Relaxed structures from a DFT study of a vacancy of N next to interstitial H in AlN (P63mc)

They can include metastable forms and reference structures, such as a clean host or a free molecule. Learned potentials proposed many of the starting structures, and made any amorphous part.

A periodic cell (Al150HN149, charge -2), relaxed in r2SCAN:
300
Lattice="15.5355 0 0 -7.7677 13.4541 0 0 0 14.9367" pbc="T T T"
Al 3.081 1.792 0.007
Al 6.204 1.793 0.001
Al -1.558 4.434 0.008
Al 1.538 4.464 0.006
Al 4.653 4.481 0.004
Al 7.763 4.486 0.001
Al -3.106 7.167 0
Al -0.002 7.17 0.001
Al 3.1 7.168 0.001
Al 6.213 7.172 0.001
Al 9.32 7.176 -0.001
Al -4.668 9.874 0
Al -1.55 9.869 0.001
Al -6.261 12.58 0.008
Al -3.114 12.56 0.001
Al -0.13 1.72 0.087
H 12.645 0.126 0.453
N 3.126 1.796 1.909
N 6.215 1.796 1.903
N 9.31 1.801 1.899
N -1.547 4.497 1.915
N 1.564 4.501 1.909
N 4.66 4.485 1.906
N 7.764 4.487 1.903
N 10.868 4.5 1.903
N -3.107 7.18 1.903
N 0.003 7.182 1.903
N 3.109 7.176 1.903
N 6.214 7.172 1.903
N 9.32 7.176 1.901
N -4.657 9.866 1.903
N -1.551 9.869 1.902
N 1.556 9.868 1.9
N 4.66 9.854 1.899
N 7.777 9.854 1.903
N -6.201 12.558 1.915
N -3.101 12.558 1.903
N 0.002 12.56 1.9
N 3.114 12.562 1.912
N 0.075 1.838 2.016
N 12.399 1.847 1.972
N 6.245 12.506 1.972
Al 13.996 0.906 2.396
Al 1.576 0.899 2.516
Al 4.666 0.898 2.491
Al 7.771 0.9 2.484
Al 10.882 0.911 2.485
Al 0.012 3.607 2.516
Al 3.103 3.586 2.493
Al 6.214 3.588 2.489
Al 9.325 3.589 2.484
Al 12.427 3.605 2.501
Al -1.551 6.282 2.488
Al 1.556 6.284 2.491
Al 4.66 6.279 2.489
Al 7.768 6.28 2.488
Al 10.874 6.282 2.486
Al -3.105 8.972 2.488
Al 0.005 8.975 2.486
Al 3.11 8.972 2.484
Al 6.216 8.974 2.484
Al 9.323 8.968 2.486
Al -4.657 11.662 2.488
Al -1.547 11.664 2.486
Al 1.567 11.669 2.474
Al 4.676 11.661 2.485
Al 7.781 11.652 2.501
N 1.577 0.887 4.417
N 4.666 0.896 4.395
N 7.764 0.898 4.388
N 10.862 0.897 4.395
N 13.986 0.9 4.368
N 0.003 3.614 4.416
N 3.108 3.589 4.397
N 6.213 3.589 4.392
N 9.319 3.593 4.388
N 12.428 3.614 4.407
N -1.553 6.292 4.392
N 1.555 6.285 4.395
N 4.66 6.278 4.392
N 7.768 6.279 4.391
N 10.874 6.286 4.39
N -3.105 8.972 4.391
N 0 8.972 4.389
N 3.105 8.967 4.388
N 6.216 8.966 4.388
N 9.327 8.966 4.39
N 7.79 11.648 4.407
N -4.649 11.656 4.392
N -1.552 11.66 4.389
N 1.548 11.658 4.382
N 4.653 11.65 4.395
Al -0.001 1.794 4.941
Al 12.436 1.796 4.936
Al 6.219 12.564 4.936
Al 3.113 1.794 4.989
Al 6.215 1.794 4.98
Al 9.32 1.796 4.971
Al -1.553 4.497 4.984
Al 1.556 4.491 4.989
Al 4.659 4.485 4.981
Al 7.767 4.485 4.977
Al 10.872 4.491 4.977
Al -3.107 7.179 4.979
Al 0.001 7.18 4.98
Al 3.107 7.178 4.98
Al 6.214 7.176 4.977
Al 9.322 7.177 4.979
Al -4.659 9.866 4.979
Al -1.552 9.868 4.978
Al 1.555 9.87 4.973
Al 4.661 9.866 4.971
Al 7.771 9.862 4.977
Al -6.204 12.552 4.984
Al -3.104 12.557 4.98
Al 0.003 12.558 4.973
Al 3.105 12.557 4.962
N 0.003 1.796 6.856
N 3.111 1.796 6.887
N 6.21 1.794 6.881
N 9.311 1.798 6.871
N 12.423 1.798 6.851
N -1.553 4.494 6.881
N 1.557 4.488 6.887
N 4.659 4.484 6.882
N 7.762 4.486 6.878
N 10.865 4.492 6.875
N -3.109 7.178 6.882
N -0.001 7.178 6.883
N 3.105 7.173 6.881
N 6.212 7.171 6.878
N 9.319 7.175 6.88
N -4.66 9.865 6.882
N -1.554 9.867 6.881
N 1.551 9.865 6.875
N 4.659 9.856 6.871
N 7.768 9.856 6.875
N -6.207 12.554 6.881
N -3.106 12.557 6.883
N -0.003 12.557 6.875
N 3.099 12.553 6.861
N 6.214 12.552 6.851
Al 10.872 0.896 7.438
Al 13.98 0.897 7.428
Al 12.426 3.589 7.446
Al 4.658 11.66 7.438
Al 7.767 11.659 7.446
Al 1.546 0.898 7.46
Al 4.658 0.896 7.475
Al 7.765 0.896 7.466
Al -0.004 3.582 7.46
Al 3.105 3.587 7.476
Al 6.211 3.587 7.47
Al 9.318 3.589 7.464
Al -1.555 6.279 7.474
Al 1.551 6.278 7.475
Al 4.658 6.278 7.47
Al 7.766 6.278 7.469
Al 10.873 6.279 7.471
Al -3.108 8.97 7.473
Al 0 8.97 7.472
Al 3.105 8.969 7.466
Al 6.213 8.968 7.464
Al 9.32 8.969 7.471
Al -4.661 11.66 7.474
Al -1.553 11.661 7.472
Al 1.553 11.661 7.462
N 10.86 0.892 9.329
N 13.973 0.893 9.32
N 12.423 3.597 9.337
N 4.648 11.651 9.329
N 7.772 11.653 9.337
N 1.543 0.895 9.359
N 4.653 0.895 9.374
N 7.758 0.894 9.363
N -0.008 3.581 9.359
N 3.101 3.585 9.374
N 6.209 3.587 9.37
N 9.316 3.59 9.36
N -1.556 6.279 9.372
N 1.547 6.274 9.374
N 4.656 6.276 9.37
N 7.765 6.278 9.368
N 10.872 6.28 9.37
N -3.109 8.969 9.373
N -0.003 8.968 9.372
N 3.099 8.963 9.363
N 6.213 8.965 9.36
N 9.32 8.968 9.37
N -4.662 11.659 9.372
N -1.556 11.66 9.372
N 1.547 11.657 9.36
Al 9.319 1.792 9.946
Al 12.419 1.792 9.912
Al 4.657 9.867 9.946
Al 3.108 12.559 9.943
Al 6.207 12.551 9.912
Al -0.024 1.781 9.958
Al 3.09 1.788 9.965
Al 6.208 1.791 9.962
Al -1.56 4.476 9.957
Al 1.539 4.474 9.965
Al 4.653 4.481 9.964
Al 7.765 4.482 9.96
Al 10.876 4.479 9.956
Al -3.109 7.173 9.966
Al -0.005 7.173 9.967
Al 3.101 7.173 9.962
Al 6.21 7.176 9.96
Al 9.319 7.175 9.963
Al -4.665 9.867 9.966
Al -1.555 9.866 9.965
Al 1.553 9.869 9.963
Al 7.762 9.872 9.956
Al -6.226 12.557 9.957
Al -3.112 12.556 9.967
Al 0.001 12.557 9.963
N -0.033 1.776 11.846
N 9.301 1.799 11.834
N 12.39 1.809 11.771
N 4.654 9.848 11.834
N 6.207 12.517 11.771
N 3.109 12.559 11.833
N 3.087 1.787 11.862
N 6.201 1.792 11.86
N -1.56 4.478 11.853
N 1.537 4.472 11.862
N 4.65 4.48 11.861
N 7.759 4.484 11.857
N 10.869 4.485 11.852
N -3.109 7.174 11.864
N -0.006 7.174 11.865
N 3.098 7.167 11.86
N 6.209 7.17 11.857
N 9.318 7.175 11.861
N -4.663 9.867 11.864
N -1.555 9.866 11.863
N 1.552 9.869 11.861
N 7.765 9.863 11.852
N -6.224 12.556 11.853
N -3.112 12.555 11.865
N 0.001 12.556 11.861
Al 7.766 0.9 12.449
Al 10.877 0.91 12.437
Al 9.319 3.583 12.445
Al 7.764 6.277 12.45
Al 3.108 8.967 12.449
Al 6.209 8.971 12.445
Al 4.672 11.657 12.437
Al 1.511 0.897 12.47
Al 4.643 0.897 12.454
Al 13.909 0.855 12.493
Al -0.022 3.552 12.47
Al 3.091 3.579 12.455
Al 6.207 3.585 12.451
Al 12.424 3.558 12.452
Al -1.558 6.262 12.458
Al 1.544 6.265 12.454
Al 4.654 6.275 12.451
Al 10.873 6.271 12.453
Al -3.11 8.968 12.454
Al 0.002 8.97 12.455
Al 9.313 8.973 12.453
Al -4.678 11.666 12.458
Al -1.553 11.663 12.455
Al 1.573 11.672 12.463
Al 7.74 11.673 12.452
N 7.75 0.904 14.347
N 10.819 0.951 14.3
N 9.306 3.602 14.344
N 12.418 3.578 14.341
N 7.764 6.278 14.349
N 6.218 8.95 14.344
N 3.104 8.951 14.347
N 4.679 11.586 14.3
N 7.753 11.658 14.342
N 1.536 0.913 14.358
N 4.649 0.9 14.352
N 0.004 3.566 14.358
N 3.106 3.588 14.354
N 6.207 3.589 14.35
N -1.553 6.264 14.357
N 1.549 6.268 14.352
N 4.658 6.273 14.35
N 10.872 6.276 14.351
N -3.108 8.97 14.353
N 0.005 8.973 14.353
N 9.317 8.97 14.351
N -4.674 11.669 14.357
N -1.549 11.664 14.353
N 1.589 11.682 14.359
Al 12.556 1.694 14.929
Al 9.317 1.804 14.928
Al 10.882 4.464 14.935
Al 1.571 9.886 14.932
Al 4.667 9.859 14.928
Al 7.753 9.884 14.935
Al 0.025 12.564 14.932
Al 3.227 12.627 14.931
Al 6.191 12.719 14.929
